Relaxed point defects in Ta3B4 (Immm)

Each is one defect in a periodic cell, named by the atoms that it adds and removes. Nearby atoms may have rearranged, and its site needn't be the most stable one. Unless it was free, the lattice is the bulk crystal's, which may come from another functional.

Cu in place of one Ta atom (B36CuTa26), relaxed in r2SCAN:
63
Lattice="-9.4028 0 0 4.7014 -4.9276 -7.0048 -4.7014 -4.9276 7.0048" pbc="T T T"
Ta -4.684 -4.925 -6.998
Ta -1.577 -4.925 -6.997
Ta 1.571 -4.925 -6.999
Ta -6.248 -4.925 -4.409
Cu -3.132 -4.927 -4.43
Ta -0.012 -4.925 -4.409
Ta -4.685 -6.557 -2.602
Ta -1.576 -6.557 -2.602
Ta 1.571 -6.559 -2.595
Ta -4.685 -3.294 -2.602
Ta -1.576 -3.294 -2.602
Ta 1.571 -3.292 -2.595
B -6.261 -8.197 -1.874
B -3.13 -8.209 -1.875
B 0.001 -8.197 -1.874
B -6.257 -4.925 -1.874
B -0.004 -4.925 -1.874
B -6.261 -1.654 -1.874
B 0.001 -1.654 -1.874
B -3.13 -1.642 -1.875
B -3.13 -4.926 -1.807
B -7.832 -8.205 -0.893
B -4.698 -8.201 -0.899
B -1.562 -8.202 -0.899
B -7.832 -4.925 -0.899
B -4.694 -4.925 -0.894
B -1.567 -4.925 -0.895
B -7.832 -1.645 -0.893
B -4.698 -1.649 -0.899
B -1.562 -1.649 -0.899
Ta -6.261 -6.562 -0.003
Ta -3.13 -6.557 0.01
Ta 0.001 -6.562 -0.003
Ta -6.261 -3.289 -0.004
Ta -3.13 -3.294 0.009
Ta 0.001 -3.289 -0.004
B -7.832 -8.23 0.922
B -4.706 -8.211 0.898
B -1.554 -8.211 0.898
B -7.832 -4.925 0.895
B -4.698 -4.925 0.906
B -1.562 -4.925 0.906
B -7.832 -1.621 0.921
B -4.706 -1.64 0.898
B -1.554 -1.64 0.898
B -9.382 -8.211 1.863
B -6.282 -8.211 1.863
B -3.13 -8.208 1.863
B -9.401 -4.925 1.865
B -6.263 -4.925 1.865
B -3.13 -4.925 1.882
B -9.382 -1.64 1.863
B -6.281 -1.64 1.863
B -3.13 -1.643 1.863
Ta -10.966 -6.567 2.594
Ta -7.832 -6.559 2.604
Ta -4.698 -6.567 2.594
Ta -10.966 -3.283 2.594
Ta -7.832 -3.292 2.604
Ta -4.698 -3.283 2.594
Ta -9.403 -4.925 4.425
Ta -6.261 -4.925 4.424
Ta -3.13 -4.925 4.416

Cu in place of one B atom (B35CuTa27), relaxed in r2SCAN:
63
Lattice="-9.4028 0 0 4.7014 -4.9276 -7.0048 -4.7014 -4.9276 7.0048" pbc="T T T"
Ta -3.134 -4.928 -4.47
Ta -6.266 -4.928 -4.408
Ta -0.002 -4.928 -4.408
Ta -4.755 -6.627 -2.623
Ta -1.514 -6.627 -2.623
Ta 1.567 -6.577 -2.589
Ta 1.567 -3.278 -2.589
Ta -4.755 -3.228 -2.623
Ta -1.514 -3.228 -2.623
B -6.276 -8.226 -1.861
B -3.134 -8.204 -1.871
B 0.008 -8.226 -1.861
B -6.284 -4.928 -1.871
Cu -3.134 -4.928 -1.889
B 0.016 -4.928 -1.871
B -3.134 -1.651 -1.871
B -6.276 -1.629 -1.861
B 0.008 -1.629 -1.861
B -7.836 -8.22 -0.897
B -4.702 -8.216 -0.896
B -1.567 -8.216 -0.896
B -7.836 -4.928 -0.9
B -4.803 -4.928 -0.859
B -1.465 -4.928 -0.859
B -7.836 -1.635 -0.897
B -4.702 -1.64 -0.896
B -1.567 -1.64 -0.896
Ta -9.396 -6.575 0.003
Ta -6.275 -6.575 0.003
Ta -3.134 -6.618 0.036
Ta -9.396 -3.28 0.003
Ta -6.275 -3.28 0.003
Ta -3.134 -3.238 0.036
Ta -3.134 0 0.001
B -7.836 -8.213 0.895
B -4.701 -8.216 0.9
B -1.567 -8.216 0.9
B -7.836 -4.928 0.893
B -4.718 -4.928 0.894
B -1.551 -4.928 0.894
B -7.836 -1.642 0.895
B -4.701 -1.639 0.9
B -1.567 -1.639 0.9
B -9.406 -8.213 1.868
B -6.265 -8.213 1.868
B -3.134 -8.219 1.876
B -9.4 -4.928 1.876
B -6.272 -4.928 1.876
B -3.134 -4.928 1.856
B -9.406 -1.642 1.868
B -6.265 -1.642 1.868
B -3.134 -1.637 1.876
Ta -10.971 -6.566 2.595
Ta -7.836 -6.576 2.59
Ta -4.7 -6.566 2.595
Ta -10.971 -3.289 2.595
Ta -7.836 -3.279 2.59
Ta -4.7 -3.289 2.595
Ta -9.403 -4.928 4.414
Ta -6.269 -4.928 4.414
Ta -3.134 -4.928 4.404
Ta -10.968 -4.928 7.001
Ta -4.703 -4.928 7.001
